Relaxed point defects in CdMg7Cu8P8 (Pm)

Each is one defect in a periodic cell, named by the atoms that it adds and removes. Nearby atoms may have rearranged, and its site needn't be the most stable one. Unless it was free, the lattice is the bulk crystal's, which may come from another functional.

Cd in place of one P atom (Cd3Cu16Mg14P15, charge -2, atomic moments summing to 0.5 μB), loosely relaxed in r2SCAN:
48
Lattice="-6.513 0 7.093 6.5628 0 7.0933 -6.5379 7.6974 -0.0002" pbc="T T T"
Mg -0.25 1.851 2.273
Mg -6.784 5.846 2.284
Cd 1.766 0.021 2.677
P -4.922 3.919 2.661
Cu -2.561 0.003 3.131
Cu -2.492 3.809 3.096
Cu -4.169 2.004 3.937
Cu -4.011 5.66 4.069
P -1.756 1.948 4.403
P -1.638 5.634 4.424
P -8.298 5.71 4.428
Mg 0.225 3.811 4.839
Mg -6.295 3.898 4.83
Cd -6.346 7.622 4.785
Mg -3.179 7.682 5.737
Mg -3.036 3.81 5.838
Mg -3.088 0.013 5.86
P -4.888 1.975 6.213
P 1.623 2.004 6.256
P -4.905 5.684 6.337
Cu -0.823 1.906 6.631
Cu -7.331 1.968 6.658
Cu -0.832 5.712 6.668
Cu -7.407 5.757 6.694
Cu -5.788 0.019 7.422
Cu 0.872 3.877 7.529
Cu -5.711 7.694 7.474
Cu -5.71 3.825 7.579
P -1.689 7.689 7.906
P -8.141 3.81 7.978
P -1.593 3.824 7.969
P -8.096 7.693 7.998
Mg 3.063 1.931 8.361
Mg -3.46 1.959 8.372
Mg -9.974 5.743 8.38
Mg -3.45 5.744 8.409
Mg -0.167 1.955 9.355
Mg -6.698 5.746 9.371
P 1.688 0.009 9.7
P -4.877 3.825 9.813
Cu -2.431 3.889 10.185
Cu -2.212 0.038 10.309
Cu -4.118 5.732 11.088
Cu -3.913 2.063 11.166
P -1.578 2.058 11.523
Cd -6.355 7.696 11.863
Mg -3.04 3.89 12.944
P -4.898 5.763 13.348

Cd in place of one Cu atom (Cd3Cu15Mg14P16, charge +1), loosely relaxed in r2SCAN:
48
Lattice="-6.513 0 7.093 6.5628 0 7.0933 -6.5379 7.6974 -0.0002" pbc="T T T"
Mg -0.245 1.995 2.341
Mg -6.791 5.694 2.337
P -4.886 3.866 2.701
P 1.75 0.011 2.783
Cu -2.468 0.01 3.129
Cu -2.462 3.843 3.116
Cu -4.093 1.944 3.964
Cu -4.063 5.729 3.988
P -1.699 1.968 4.436
P -8.229 5.724 4.43
P -1.666 5.723 4.408
Cd 0.154 0 4.839
Mg 0.214 3.833 4.845
Mg -6.324 3.868 4.849
Mg -3.011 3.879 5.834
Mg -9.541 7.694 5.799
Mg -3.085 7.694 5.822
P -4.85 2.046 6.223
P 1.637 1.976 6.273
P -4.907 5.737 6.254
Cu -0.823 1.928 6.687
Cu -7.41 1.971 6.67
Cu -0.866 5.71 6.666
Cu -7.359 5.757 6.694
Cd -12.17 7.689 7.5
Cu -5.687 7.694 7.494
Cu -5.702 3.85 7.555
Cu 0.834 3.855 7.559
P -8.115 3.837 7.987
P -1.578 3.844 7.988
P -8.132 7.689 7.981
P -1.657 7.686 7.995
Mg -3.393 1.99 8.394
Mg 3.076 1.974 8.384
Mg -9.926 5.709 8.386
Mg -3.464 5.73 8.376
Mg -0.167 1.933 9.36
Mg -6.703 5.757 9.361
P 1.737 0.009 9.702
P -4.859 3.848 9.792
Cu -2.396 0.003 10.224
Cu -2.432 3.849 10.21
Cu -4.052 5.758 11.038
Cu -4.042 1.975 11.107
P -1.646 1.965 11.513
Cd 0.2 0 11.765
Mg -2.983 3.816 12.927
P -4.832 5.663 13.289

One Cd vacancy (Cd3Cu32Mg28P32, charge -2), relaxed in r2SCAN:
95
Lattice="-6.513 7.6974 7.093 6.513 7.6974 -7.093 -6.5628 7.6974 -7.0933" pbc="T T T"
Mg -0.205 13.599 -11.792
Cu -2.463 15.396 -11.06
P -1.738 13.453 -9.774
P -1.736 17.336 -9.773
Mg 0.152 11.597 -9.332
Mg -3.077 11.564 -8.362
Mg -2.989 15.395 -8.391
P -4.916 9.667 -7.915
P 1.625 9.656 -7.898
P -4.939 13.439 -7.891
P 1.573 13.449 -7.916
P -4.939 17.35 -7.891
P -4.915 21.122 -7.915
Cu -0.815 13.5 -7.578
Cu -0.815 9.632 -7.545
Cu -5.685 7.696 -6.668
Cu 0.797 7.697 -6.652
Cu -5.781 15.393 -6.657
Cu -5.792 11.527 -6.593
Cu 0.772 11.549 -6.616
Cu -5.793 19.26 -6.594
P -1.605 7.698 -6.229
P 4.928 7.697 -6.224
P -1.652 11.543 -6.226
P -1.622 15.394 -6.225
Mg -3.496 9.596 -5.784
Mg 3.075 9.631 -5.773
Mg -3.471 13.462 -5.799
Mg -3.472 17.329 -5.799
Mg -0.237 5.765 -4.82
Mg -0.238 9.63 -4.821
Mg -6.782 13.46 -4.828
Mg -0.239 13.475 -4.843
Mg -6.782 17.329 -4.828
Mg -6.719 9.494 -4.701
P -4.862 15.395 -4.452
P -4.852 7.698 -4.404
P 1.692 7.698 -4.438
P -4.934 11.547 -4.375
P 1.59 11.554 -4.371
P -4.934 19.244 -4.376
Cu -2.488 7.699 -3.984
Cu -9.051 11.528 -3.976
Cu -2.527 11.529 -3.996
Cu -9.046 15.396 -4.013
Cu -2.496 15.396 -3.988
Cu -9.051 19.261 -3.976
Cu 2.442 5.741 -3.07
Cu -4.155 5.785 -3.077
Cu -4.157 9.611 -3.077
Cu 2.442 9.656 -3.069
Cu -4.085 13.441 -3.079
Cu -4.085 17.351 -3.079
P -1.713 5.747 -2.691
P -1.712 9.649 -2.691
P -8.23 13.444 -2.695
P -1.695 13.437 -2.684
P -8.229 17.346 -2.694
P -1.694 17.353 -2.683
Cd 0.209 7.697 -2.291
Cd -6.321 15.395 -2.29
Mg 0.181 3.851 -2.232
Mg -6.361 11.494 -2.239
Mg 0.181 11.543 -2.231
Mg -3.204 7.698 -1.283
Mg -9.59 11.529 -1.269
Mg -9.588 15.395 -1.28
Mg -3.054 15.395 -1.259
Mg -3.091 3.886 -1.246
Mg -3.092 11.508 -1.246
P -4.943 9.643 -0.823
P -4.888 13.437 -0.806
Cu -7.33 9.592 -0.483
Cu -7.329 13.46 -0.452
Cu -0.793 1.921 -0.411
Cu -0.834 5.764 -0.441
Cu -0.834 9.628 -0.44
Cu -0.793 13.473 -0.41
Cu -5.729 7.697 0.363
Cu -5.741 11.542 0.477
P -1.641 7.697 0.846
P -1.621 3.836 0.883
P -8.165 11.551 0.867
P -1.621 11.559 0.883
Mg -3.482 5.739 1.279
Mg -3.483 9.656 1.279
Mg -10.009 13.497 1.309
Mg -3.437 13.462 1.32
Mg -6.751 9.618 2.25
P -4.841 7.697 2.628
P -4.923 11.539 2.722
Cu -9.039 11.563 3.098
Cu -4.061 5.752 4.002
Cu -4.062 9.645 4.002
Cd -6.297 7.697 4.798

One Cu vacancy (Cd4Cu31Mg28P32, charge -1), relaxed in r2SCAN:
95
Lattice="-6.513 7.6974 7.093 6.513 7.6974 -7.093 -6.5628 7.6974 -7.0933" pbc="T T T"
Mg -0.238 13.486 -11.913
Cu -2.511 15.403 -11.085
P -1.705 13.463 -9.787
P -1.721 17.351 -9.777
Mg 0.156 11.558 -9.322
Mg -3.076 15.394 -8.357
Mg -3.096 11.551 -8.341
P -4.927 9.659 -7.857
P 1.609 9.658 -7.9
P -4.931 13.459 -7.915
P 1.612 13.451 -7.889
P -4.914 17.356 -7.89
P -4.937 21.114 -7.92
Cu -0.816 13.484 -7.552
Cu -0.85 9.627 -7.528
Cu -5.78 7.654 -6.681
Cu 0.777 7.701 -6.656
Cu -5.762 15.401 -6.655
Cu 0.757 11.542 -6.61
Cu -5.787 11.589 -6.624
Cu -5.781 19.238 -6.607
P -1.635 7.691 -6.228
P 4.896 7.699 -6.227
P -1.647 11.557 -6.225
P -1.65 15.384 -6.204
Mg 3.058 9.637 -5.791
Mg -3.51 13.452 -5.783
Mg -3.482 17.335 -5.778
Mg -3.54 9.647 -5.644
Mg -0.243 5.789 -4.812
Mg -6.724 9.625 -4.814
Mg -0.256 9.622 -4.826
Mg -6.751 13.462 -4.821
Mg -0.247 13.455 -4.816
Mg -6.787 17.324 -4.819
P -4.86 7.677 -4.479
P 1.684 7.7 -4.45
P 1.608 11.539 -4.378
P -4.926 11.563 -4.388
P -4.868 15.403 -4.437
P -4.935 19.245 -4.363
Cu -2.509 7.695 -3.996
Cu -9.041 11.543 -4.004
Cu -2.521 11.544 -3.993
Cu -9.035 15.4 -3.979
Cu -2.513 15.386 -3.975
Cu -9.04 19.254 -3.988
Cu -4.08 5.784 -3.06
Cu 2.461 5.766 -3.076
Cu 2.448 9.647 -3.078
Cu -4.089 13.42 -3.057
Cu -4.096 17.347 -3.071
P -1.696 5.751 -2.682
P -1.764 9.645 -2.726
P -8.231 13.432 -2.697
P -1.702 13.437 -2.682
P -8.246 17.354 -2.681
P -1.702 17.353 -2.686
Cd 0.185 7.742 -2.304
Cd -6.228 7.785 -2.293
Cd -6.342 15.391 -2.283
Mg 0.179 3.861 -2.222
Mg -6.306 11.503 -2.228
Mg 0.172 11.514 -2.244
Mg -3.071 3.861 -1.257
Mg -3.113 7.812 -1.303
Mg -3.118 11.437 -1.309
Mg -9.59 11.55 -1.262
Mg -3.08 15.387 -1.259
Mg -9.623 15.403 -1.247
P -4.903 13.421 -0.797
P -4.96 9.663 -0.73
Cu -0.809 9.622 -0.454
Cu -7.336 13.46 -0.451
Cu -0.802 1.929 -0.436
Cu -0.824 5.795 -0.445
Cu -7.406 9.625 -0.406
Cu -0.83 13.441 -0.446
Cu -5.762 7.694 0.49
Cu -5.781 11.549 0.54
P -1.623 3.85 0.866
P -1.623 7.713 0.863
P -1.637 11.53 0.855
P -8.176 11.561 0.889
Mg -3.446 5.775 1.298
Mg -3.486 9.638 1.342
Mg -3.448 13.444 1.3
Mg -10.021 13.454 1.3
Mg -6.741 9.623 2.28
P -4.839 7.686 2.685
P -4.904 11.559 2.756
Cu -9.033 11.556 3.109
Cu -4.064 5.74 4.01
Cu -4.082 9.652 4.047
Cd -6.324 7.694 4.811
